Relaxed surfaces of Hf2N2S (P-3m1)

Miller indices refer to the conventional cell with roughly a = 3.6 Å, c = 6.4 Å. A slab's termination, or an adsorbate's site, needn't be the most stable one. Unless it was free, the lattice is the bulk crystal's, which may come from another functional.

A (01-11) slab (6 Hf, 6 N and 3 S atoms), relaxed in r2SCAN+rVV10:
15
Lattice="3.57 0 0 -1.785 7.1058 0 0 0 22.2436" pbc="T T F"
N 1.785 3.886 7.551
S 0 0.067 8.14
Hf 0 4.726 8.223
Hf 1.785 2.098 8.572
N 0 2.928 9.315
N 0 5.42 10.232
Hf 1.785 6.286 10.908
S 1.785 1.345 11.122
Hf 0 3.511 11.335
N 1.785 4.377 12.012
N 1.785 6.868 12.929
Hf 1.785 0.592 13.671
Hf 1.785 5.07 14.02
S 0 2.624 14.103
N 0 5.91 14.692

A (01-11) slab with H added as an adsorbate (1 H, 12 Hf, 12 N and 6 S atoms, net moment 0.3 μB), relaxed in r2SCAN+rVV10 with the first 18 atoms held:
31
Lattice="7.14 0 0 -1.785 7.1058 0 0 0 22.2436" pbc="T T F"
N 1.785 3.886 6.301
N 5.355 3.886 6.301
S 0 0.067 6.89
S 3.57 0.067 6.89
Hf 0 4.726 6.973
Hf 3.57 4.726 6.973
Hf 1.785 2.098 7.322
Hf 5.355 2.098 7.322
N 0 2.928 8.065
N 3.57 2.928 8.065
N 0 5.42 8.982
N 3.57 5.42 8.982
Hf 1.785 6.286 9.658
Hf 5.355 6.286 9.658
S 1.785 1.345 9.872
S 5.355 1.345 9.872
Hf 0 3.511 10.085
Hf 3.57 3.511 10.085
N 1.806 4.374 10.77
N 5.334 4.378 10.774
N 1.765 6.877 11.698
N 5.372 6.892 11.705
Hf 5.344 0.586 12.43
Hf 1.794 0.686 12.379
Hf 1.785 5.065 12.734
Hf 5.353 5.083 12.732
S 3.568 2.615 12.89
S 0.008 2.689 12.871
N 3.566 5.859 13.414
N 0.003 6.007 13.658
H 0.004 6.128 14.671

A (01-11) slab (12 Hf, 12 N and 6 S atoms), relaxed in HSE06+D4 with the first 18 atoms held:
30
Lattice="7.14 0 0 -1.785 7.1058 0 0 0 22.2436" pbc="T T F"
N 1.785 3.886 6.301
N 5.355 3.886 6.301
S 0 0.067 6.89
S 3.57 0.067 6.89
Hf 0 4.726 6.973
Hf 3.57 4.726 6.973
Hf 1.785 2.098 7.322
Hf 5.355 2.098 7.322
N 0 2.928 8.065
N 3.57 2.928 8.065
N 0 5.42 8.982
N 3.57 5.42 8.982
Hf 1.785 6.286 9.658
Hf 5.355 6.286 9.658
S 1.785 1.345 9.872
S 5.355 1.345 9.872
Hf 0 3.511 10.085
Hf 3.57 3.511 10.085
N 1.785 4.377 10.755
N 5.355 4.377 10.755
N 1.785 6.872 11.672
N 5.355 6.872 11.672
Hf 1.785 0.59 12.409
Hf 5.355 0.59 12.409
S 0.001 2.622 12.819
S 3.571 2.622 12.819
Hf 1.785 5.075 12.755
Hf 5.355 5.075 12.755
N 0 5.91 13.424
N 3.57 5.91 13.424

A (01-11) slab with H added as an adsorbate (1 H, 12 Hf, 12 N and 6 S atoms), relaxed in HSE06+D4 with the first 18 atoms held:
31
Lattice="7.14 0 0 -1.785 7.1058 0 0 0 22.2436" pbc="T T F"
N 1.785 3.886 6.301
N 5.355 3.886 6.301
S 0 0.067 6.89
S 3.57 0.067 6.89
Hf 0 4.726 6.973
Hf 3.57 4.726 6.973
Hf 1.785 2.098 7.322
Hf 5.355 2.098 7.322
N 0 2.928 8.065
N 3.57 2.928 8.065
N 0 5.42 8.982
N 3.57 5.42 8.982
Hf 1.785 6.286 9.658
Hf 5.355 6.286 9.658
S 1.785 1.345 9.872
S 5.355 1.345 9.872
Hf 0 3.511 10.085
Hf 3.57 3.511 10.085
N 1.812 4.375 10.759
N 5.327 4.38 10.766
N 1.781 6.883 11.676
N 5.362 6.905 11.687
Hf 5.344 0.584 12.447
Hf 1.8 0.673 12.368
Hf 1.774 5.074 12.719
Hf 5.368 5.096 12.715
S 0.019 2.694 12.835
S 3.57 2.609 12.857
N 3.569 5.848 13.392
N 0.004 6.023 13.68
H 0.012 6.177 14.687
